Relaxed structures: BN on GeS

In the stack, the two sheets are strained by up to about 3% to share a cell.

The stack (B24Ge16N24S16), relaxed in r2SCAN+rVV10:
80
Lattice="9.9302 0 0 -4.8959 13.0956 0 0 0 19.9984" pbc="T T F"
Ge 3.128 0.7 7.004
Ge 8.723 2.331 7.004
Ge 4.386 3.973 7.004
Ge 0.052 5.606 7.004
Ge 5.644 7.247 7.004
Ge 1.31 8.88 7.004
Ge -3.027 10.521 7.004
Ge 2.569 12.154 7.004
S 9.601 0.119 7.299
S 5.263 1.757 7.299
S 0.928 3.395 7.301
S 6.523 5.032 7.297
S 2.188 6.667 7.299
S -2.151 8.306 7.298
S 3.446 9.943 7.295
S -0.891 11.579 7.296
S 2.47 0.937 9.313
S 8.066 2.572 9.313
S 3.731 4.212 9.313
S -0.607 5.849 9.313
S 4.986 7.486 9.313
S 0.651 9.122 9.314
S -3.685 10.762 9.316
S 1.907 12.396 9.316
Ge 5.919 1.515 9.606
Ge 1.59 3.155 9.607
Ge 7.181 4.787 9.599
Ge 2.844 6.426 9.606
Ge -1.491 8.066 9.602
Ge 4.1 9.705 9.602
Ge -0.236 11.336 9.604
Ge -4.567 12.976 9.606
B 0.309 0.169 12.996
B 2.794 0.168 12.992
B 5.276 0.169 12.997
B 7.76 0.168 12.994
N 1.554 0.9 12.996
N 4.038 0.9 12.998
N 6.52 0.9 12.996
N 9.001 0.901 13.002
B 1.562 2.351 12.998
B 4.047 2.35 12.991
B 6.528 2.352 12.997
B 9.011 2.351 12.995
N 0.323 3.082 13.005
N 2.807 3.082 12.993
N 5.29 3.084 12.998
N 7.771 3.083 12.998
B 0.333 4.533 12.993
B 2.816 4.534 12.994
B 5.299 4.534 12.995
B 7.78 4.534 13.004
N -0.906 5.265 12.997
N 1.577 5.265 12.995
N 4.059 5.267 12.993
N 6.541 5.266 13.012
B -0.896 6.715 12.998
B 1.586 6.716 12.991
B 4.07 6.717 13.001
B 6.551 6.716 13.001
N -2.135 7.446 13.005
N 0.347 7.448 12.992
N 2.83 7.449 13.002
N 5.313 7.448 13.002
B -2.127 8.898 12.993
B 0.358 8.899 12.993
B 2.839 8.899 12.999
B 5.324 8.897 13.003
N -3.364 9.629 12.997
N -0.882 9.63 12.993
N 1.601 9.631 12.997
N 4.084 9.629 13.008
B -3.354 11.08 12.993
B -0.874 11.082 12.994
B 1.612 11.081 12.997
B 4.092 11.081 12.999
N -2.112 11.813 12.998
N 0.372 11.813 12.999
N 2.855 11.813 12.999
N 5.336 11.812 12.996
